Relaxed surfaces of Mn2Be2Al3Rh5Se16 (P2/m)

Miller indices refer to the conventional cell with roughly a = 7.3 Å, b = 7.4 Å, c = 10.4 Å, beta = 90.3°. A slab's termination, or an adsorbate's site, needn't be the most stable one. Unless it was free, the lattice is the bulk crystal's, which may come from another functional.

A (001) slab (6 Al, 4 Be, 4 Mn, 10 Rh and 32 Se atoms), relaxed in r2SCAN with the first 26 atoms held:
56
Lattice="7.3795 0 0 0 14.6585 0 0 0 24.7388" pbc="T T F"
Se 3.69 0.248 10.907
Se 3.69 3.507 10.898
Se 3.69 7.578 10.907
Se 3.69 10.836 10.898
Rh 1.815 1.884 10.96
Rh 5.565 1.884 10.96
Rh 1.815 9.213 10.96
Rh 5.565 9.213 10.96
Se 0 0.126 11.063
Se 0 3.624 11.101
Se 0 7.455 11.063
Se 0 10.953 11.101
Mn 3.69 5.532 12.373
Mn 3.69 12.861 12.373
Se 1.677 1.928 13.438
Se 5.703 1.928 13.438
Se 1.677 9.257 13.438
Se 5.703 9.257 13.438
Al 0 0.08 13.639
Rh 0 3.744 13.639
Al 0 7.409 13.639
Rh 0 11.073 13.639
Se 1.677 5.56 13.839
Se 5.703 5.56 13.839
Se 1.677 12.89 13.839
Se 5.703 12.89 13.839
Se 1.926 5.502 8.207
Se 5.454 5.502 8.207
Se 1.931 12.929 8.189
Se 5.448 12.929 8.189
Se 1.995 9.214 8.348
Se 5.384 9.214 8.348
Se 1.924 1.885 8.412
Se 5.455 1.885 8.412
Al 3.69 0.096 8.53
Al 3.69 3.666 8.528
Al 3.69 7.153 8.576
Al 3.69 11.271 8.567
Be 0 9.214 9.334
Be 0 5.506 9.5
Be 0 13.035 9.465
Mn 3.69 9.326 15.019
Mn 3.69 2.009 15.069
Be 0 2.021 15.263
Se 0 11.303 16.149
Se 0 0.077 16.25
Rh 1.858 5.614 16.179
Rh 5.522 5.614 16.179
Se 0 7.284 16.152
Rh 1.853 12.99 16.183
Rh 5.527 12.99 16.183
Se 0 3.929 16.266
Se 3.69 7.214 16.372
Se 3.69 11.386 16.45
Se 3.69 14.613 16.443
Se 3.69 3.977 16.554

A (011) slab (6 Al, 4 Be, 4 Mn, 10 Rh and 32 Se atoms), relaxed in r2SCAN:
56
Lattice="7.3292 0 0 0.0796 12.7511 0 0 0 29.4637" pbc="T T F"
Se 5.726 11.635 7.162
Rh 5.528 9.934 8.794
Be 6.12 12.274 9.08
Se 5.521 7.758 10.103
Se 3.285 4.035 10.191
Se 7.311 10.759 10.192
Se 5.459 1.194 10.336
Se 0.067 4.254 10.307
Se 3.816 10.566 10.313
Se 1.904 7.399 10.365
Mn 5.233 5.398 10.859
Al 0.054 8.446 11.631
Rh 1.786 5.304 11.748
Rh 3.718 8.55 11.682
Rh 5.534 11.784 11.675
Al 7.082 2.424 11.849
Al 3.701 2.407 11.897
Se 5.571 9.649 12.939
Se 3.77 0.207 13.096
Se 7.094 0.227 13.131
Se 1.735 3.203 13.14
Se 3.618 6.456 13.143
Se 0.072 6.466 13.197
Se 1.89 9.37 13.168
Se 5.413 3.297 13.386
Mn 1.85 11.715 14.035
Be 5.5 5.51 14.058
Rh 5.422 1.187 14.736
Rh 1.838 7.417 14.719
Be 1.759 3.094 15.398
Mn 5.489 9.64 15.42
Se 1.846 5.307 16.07
Se 3.642 2.148 16.312
Se 7.187 2.138 16.259
Se 5.524 5.401 16.316
Se 0.166 8.377 16.325
Se 5.45 11.985 16.287
Se 3.489 8.397 16.359
Se 1.768 11.706 16.516
Al 0.177 6.18 17.607
Al 3.559 6.197 17.559
Rh 5.473 3.3 17.708
Rh 3.542 0.054 17.773
Al 7.205 0.158 17.825
Rh 1.806 9.572 17.78
Mn 2.029 3.207 18.596
Se 5.356 1.205 19.091
Se 7.194 4.35 19.148
Se 1.801 7.41 19.12
Se 3.523 10.789 19.142
Se 3.976 4.57 19.266
Se 7.358 10.598 19.264
Se 1.739 0.847 19.352
Be 1.22 9.082 20.375
Rh 1.811 11.422 20.661
Se 1.612 9.722 22.293

A (001) slab (3 Al, 2 Be, 2 Mn, 5 Rh and 16 Se atoms, net moment 0.3 μB), relaxed in r2SCAN with the first 14 atoms held:
28
Lattice="7.3292 0 0 0 7.3795 0 0 0 23.4668" pbc="T T F"
Se 1.794 1.898 9.825
Se 5.456 1.898 9.839
Al 3.625 3.69 9.832
Al 7.289 3.69 9.832
Se 1.794 5.481 9.825
Se 5.456 5.481 9.839
Be 1.763 0 11.101
Se 3.822 3.69 12.29
Se 7.081 3.69 12.299
Rh 5.445 1.815 12.353
Rh 5.445 5.565 12.353
Se 3.705 0 12.493
Se 7.203 0 12.455
Mn 1.797 3.69 13.765
Se 0.045 0 7.278
Se 3.543 0 7.259
Se 0.187 3.69 7.37
Se 3.402 3.69 7.369
Rh 1.798 1.781 7.481
Rh 1.798 5.598 7.481
Be 5.449 0 8.507
Al 0.283 0 14.802
Rh 3.707 0 14.928
Se 5.55 1.634 14.945
Se 5.55 5.745 14.945
Mn 4.169 3.69 14.992
Se 1.954 1.733 15.355
Se 1.954 5.647 15.355

A (110) slab (6 Al, 4 Be, 4 Mn, 10 Rh and 32 Se atoms, net moment 0.2 μB), relaxed in r2SCAN with the first 28 atoms held:
56
Lattice="10.4007 0 0 0.0561 10.3989 0 0 0 23.5608" pbc="T T F"
Se 5.439 2.685 9.751
Se 2.619 10.143 9.774
Rh 7.913 2.622 9.921
Se 2.738 5.15 9.941
Al 5.299 5.143 9.905
Se 7.861 5.136 9.868
Rh 2.686 7.664 9.889
Se 0.16 7.767 9.858
Al 0.127 10.342 9.905
Se 7.98 0.143 10.036
Se 0.038 2.519 9.952
Se 5.16 7.601 10.058
Mn 4.012 1.202 11.18
Be 9.229 6.405 11.191
Se 10.359 0.131 12.399
Se 7.974 2.468 12.433
Se 2.864 7.597 12.37
Rh 0.087 2.608 12.478
Se 0.153 5.122 12.543
Al 2.717 5.129 12.505
Se 5.281 5.136 12.466
Rh 5.347 7.65 12.531
Rh 7.945 10.328 12.505
Se 2.57 2.661 12.639
Se 7.861 7.79 12.576
Se 5.476 10.127 12.611
Be 6.605 3.852 13.819
Mn 1.423 9.055 13.83
Se 8.085 7.55 6.996
Se 5.052 0.135 7.144
Se 0.087 5.15 7.192
Se 2.724 2.461 7.392
Rh 5.239 2.606 7.435
Se 7.726 2.623 7.408
Se 5.408 5.066 7.365
Se 2.565 7.862 7.41
Se 0.186 10.127 7.431
Rh 2.653 10.341 7.448
Al 7.964 5.136 7.461
Rh 0.098 7.637 7.502
Mn 6.614 9.032 8.38
Be 1.404 3.897 8.503
Be 4.412 6.189 14.293
Mn 9.19 1.354 14.471
Al 5.19 0.109 14.931
Al 10.19 5.248 14.871
Rh 2.864 2.63 15.001
Rh 7.91 7.605 14.969
Se 2.767 5.114 15.071
Se 5.324 2.537 15.151
Se 7.814 5.126 15.236
Se 5.458 7.793 15.166
Se 7.721 10.053 15.281
Se 2.824 0.163 15.394
Se 0.421 2.903 15.393
Se 10.361 7.577 15.386

A (100) slab (6 Al, 4 Be, 4 Mn, 10 Rh and 32 Se atoms, net moment 0.1 μB), relaxed in r2SCAN with the first 28 atoms held:
56
Lattice="7.3795 0 0 0 10.3991 0 0 0 27.3754" pbc="T T F"
Se 3.69 2.658 10.808
Se 0 2.454 10.924
Al 3.69 5.115 11.024
Rh 0 10.315 11.024
Se 0 7.776 11.125
Se 3.69 7.572 11.24
Mn 3.69 1.168 12.822
Se 1.677 10.1 12.839
Se 5.703 10.1 12.839
Be 0 3.832 12.876
Se 1.898 5.109 12.855
Se 5.481 5.109 12.855
Rh 1.815 7.622 12.864
Rh 5.565 7.622 12.864
Se 3.69 7.556 14.499
Se 0 7.711 14.622
Al 3.69 5.087 14.689
Al 0 10.287 14.689
Se 0 2.464 14.755
Se 3.69 2.619 14.879
Se 1.677 0.074 16.539
Se 5.703 0.074 16.539
Rh 1.815 2.552 16.513
Rh 5.565 2.552 16.513
Se 1.898 5.066 16.523
Se 5.481 5.066 16.523
Be 0 6.343 16.501
Mn 3.69 9.007 16.556
Se 3.69 7.442 6.828
Se 0 7.856 7.269
Se 0 2.252 7.438
Se 3.69 2.807 7.438
Al 3.69 5.261 7.745
Al 0 10.177 7.902
Mn 3.69 8.72 8.927
Be 0 6.608 9.1
Rh 1.826 2.578 9.16
Rh 5.553 2.578 9.16
Se 1.787 5.104 9.216
Se 5.593 5.104 9.216
Se 1.879 0.103 9.322
Se 5.501 0.103 9.322
Se 0 2.446 18.207
Se 3.69 2.572 18.154
Se 0 7.826 18.412
Rh 0 10.256 18.389
Al 3.69 5.021 18.518
Se 3.69 7.55 18.685
Mn 3.69 0.214 19.078
Be 0 4.247 19.498
Rh 1.682 7.58 19.989
Rh 5.697 7.58 19.989
Se 1.825 5.122 20.199
Se 5.555 5.122 20.199
Se 1.644 10.014 20.285
Se 5.736 10.014 20.285

A (101) slab (6 Al, 4 Be, 4 Mn, 10 Rh and 32 Se atoms, net moment 1.4 μB), relaxed in r2SCAN with the first 22 atoms held:
56
Lattice="7.3795 0 0 0 12.7681 0 0 0 26.2783" pbc="T T F"
Se 3.69 2.135 11.416
Se 1.677 5.172 11.517
Se 5.703 5.172 11.517
Se 0 8.525 11.529
Se 0 2.191 11.606
Se 3.69 8.759 11.552
Se 1.898 11.703 11.644
Se 5.481 11.703 11.644
Mn 3.69 6.382 12.345
Be 0 12.761 12.359
Al 0 4.262 13.139
Al 3.69 10.647 13.139
Mn 3.69 2.143 13.933
Be 0 8.532 13.919
Se 1.898 9.59 14.634
Se 5.481 9.59 14.634
Se 0 0 14.749
Se 0 6.333 14.672
Se 3.69 12.534 14.727
Se 1.677 3.353 14.761
Se 5.703 3.353 14.761
Se 3.69 6.39 14.862
Al 3.69 2.088 7.323
Se 1.871 1.087 8.68
Se 5.508 1.087 8.68
Se 3.69 4.111 8.725
Se 1.658 7.643 8.723
Se 5.721 7.643 8.723
Se 0 10.607 8.709
Be 0 12.711 8.673
Se 0 4.265 8.817
Se 3.69 10.643 8.825
Mn 3.69 6.571 9.529
Rh 1.812 3.15 10.117
Rh 5.568 3.15 10.117
Rh 0 6.406 10.154
Rh 1.81 9.656 10.163
Rh 5.569 9.656 10.163
Al 3.69 12.691 10.179
Rh 1.86 11.626 16.09
Rh 5.52 11.626 16.09
Rh 0 2.205 16.161
Rh 1.836 5.4 16.221
Rh 5.543 5.4 16.221
Al 3.69 8.477 16.253
Mn 3.69 2.739 16.554
Be 0 8.251 17.369
Se 3.69 10.64 17.428
Se 0 4.318 17.496
Se 0 10.476 17.523
Al 0 12.762 17.456
Se 1.972 1.105 17.608
Se 5.407 1.105 17.608
Se 1.894 7.419 17.68
Se 5.486 7.419 17.68
Se 3.69 4.733 17.801

A (111) slab (9 Al, 6 Be, 6 Mn, 15 Rh and 48 Se atoms), relaxed in r2SCAN with the first 34 atoms held:
84
Lattice="10.4007 0 0 -5.1798 11.6519 0 0 0 28.3253" pbc="T T F"
Se 2.619 4.493 11.636
Al 0.127 4.614 11.842
Al -2.463 10.44 11.842
Se 0.101 10.464 11.811
Se 5.374 10.416 11.873
Se 8.036 4.734 12.049
Be 1.426 8.711 12.449
Se 2.864 1.057 12.823
Se 5.495 7.136 12.929
Rh 5.347 1.032 12.991
Se 0.094 6.898 13.034
Se 7.861 1.138 13.094
Rh -2.432 7.004 13.052
Mn 4.068 5.171 13.545
Se -2.484 9.277 14.127
Se 5.476 3.213 14.168
Rh 7.945 3.441 14.163
Se 0.014 3.668 14.158
Se 2.794 9.257 14.198
Al 5.356 9.267 14.163
Mn 1.423 1.71 14.78
Se -2.371 5.744 15.232
Rh 0.143 5.85 15.334
Rh 2.742 11.53 15.274
Se 0.216 11.636 15.291
Se 5.216 11.398 15.397
Se 2.626 5.825 15.502
Be -1.115 9.822 15.877
Se 7.855 2.147 16.277
Al 5.363 2.268 16.483
Se 0.209 8.07 16.514
Al 2.773 8.094 16.483
Se 5.337 8.117 16.452
Se 2.871 2.388 16.69
Se 2.708 7.99 6.231
Se 0.332 1.168 6.912
Se 7.977 3.681 7.782
Se 0.456 10.057 7.751
Al 4.04 7.32 7.973
Mn 1.177 7.64 8.248
Rh 2.895 9.668 8.173
Be -4.084 11.331 8.247
Al 8.899 1.632 8.261
Rh 0.181 3.451 8.266
Se 5.393 9.34 8.428
Se 2.611 3.566 8.473
Se 0.184 5.631 9.407
Rh 2.651 5.835 9.513
Se 5.227 5.999 9.498
Se 2.78 0.014 9.554
Al 0.183 11.477 9.632
Se 7.958 0.008 9.665
Mn 6.774 4 9.952
Rh 2.685 2.273 10.616
Se 2.705 8.173 10.554
Se 5.175 2.093 10.653
Se 0.16 2.337 10.685
Rh 5.32 8.229 10.693
Se -2.608 8.172 10.848
Be 9.288 0.543 11.416
Be 6.631 6.394 17.002
Se 5.293 4.542 17.543
Se 2.93 10.377 17.486
Se -2.366 10.465 17.632
Rh 2.834 4.642 17.68
Se 0.308 4.806 17.677
Rh 5.409 10.367 17.675
Mn -1.064 2.743 18.242
Al 0.206 7.068 18.729
Se 0.386 0.89 18.83
Rh 2.867 1.114 18.789
Se 5.423 1.327 18.828
Se 2.721 6.875 18.779
Se -2.768 6.825 18.979
Mn -0.53 10.729 19.456
Rh 5.559 3.664 19.738
Be 4.596 7.447 19.685
Rh -2.633 9.144 19.85
Se 3.033 3.381 19.855
Se 7.939 3.412 20.017
Se 5.298 9.413 19.988
Se 5.891 5.925 20.516
Se -0.259 8.528 20.529
Se -2.332 11.375 20.909

A (001) slab (6 Al, 4 Be, 4 Mn, 10 Rh and 32 Se atoms), relaxed in r2SCAN:
56
Lattice="7.3292 0 0 0 14.759 0 0 0 24.753" pbc="T T F"
Se 1.791 1.983 7.094
Se 1.791 5.397 7.094
Se 5.453 1.949 7.247
Se 5.453 5.43 7.247
Al 3.656 3.69 7.447
Al 7.253 3.69 7.456
Be 1.769 0.704 8.794
Be 1.769 6.675 8.794
Se 3.844 11.069 9.462
Se 7.015 11.069 9.516
Rh 5.428 9.236 9.717
Rh 5.428 12.902 9.717
Se 3.687 0.083 9.827
Se 7.209 0.067 9.801
Rh 5.449 1.86 9.794
Rh 5.449 5.519 9.794
Se 3.687 7.296 9.827
Se 7.209 7.313 9.801
Se 3.803 3.69 9.851
Se 7.103 3.69 9.867
Mn 1.788 11.069 10.937
Mn 1.803 3.69 11.287
Se 5.371 9.035 12.085
Se 5.371 13.104 12.085
Se 5.413 1.683 12.285
Se 5.413 5.696 12.285
Rh 3.585 0 12.377
Al 7.25 0 12.377
Rh 3.585 7.38 12.377
Al 7.25 7.38 12.377
Se 1.758 9.063 12.47
Se 1.758 13.076 12.47
Se 1.799 1.655 12.669
Se 1.799 5.725 12.669
Mn 5.368 11.069 13.468
Mn 5.382 3.69 13.818
Se 3.483 7.463 14.928
Se 0.067 11.069 14.888
Se 3.368 11.069 14.904
Se 3.483 14.676 14.928
Rh 1.742 1.857 15.038
Rh 1.742 5.523 15.038
Se 7.291 7.446 14.954
Rh 1.722 9.24 14.962
Rh 1.722 12.899 14.962
Se 7.291 14.692 14.954
Se 0.155 3.69 15.239
Se 3.326 3.69 15.293
Be 5.401 8.085 15.96
Be 5.401 14.053 15.96
Al 3.514 11.069 17.308
Al 7.247 11.069 17.299
Se 1.717 9.329 17.508
Se 1.717 12.81 17.508
Se 5.38 9.363 17.661
Se 5.38 12.776 17.661
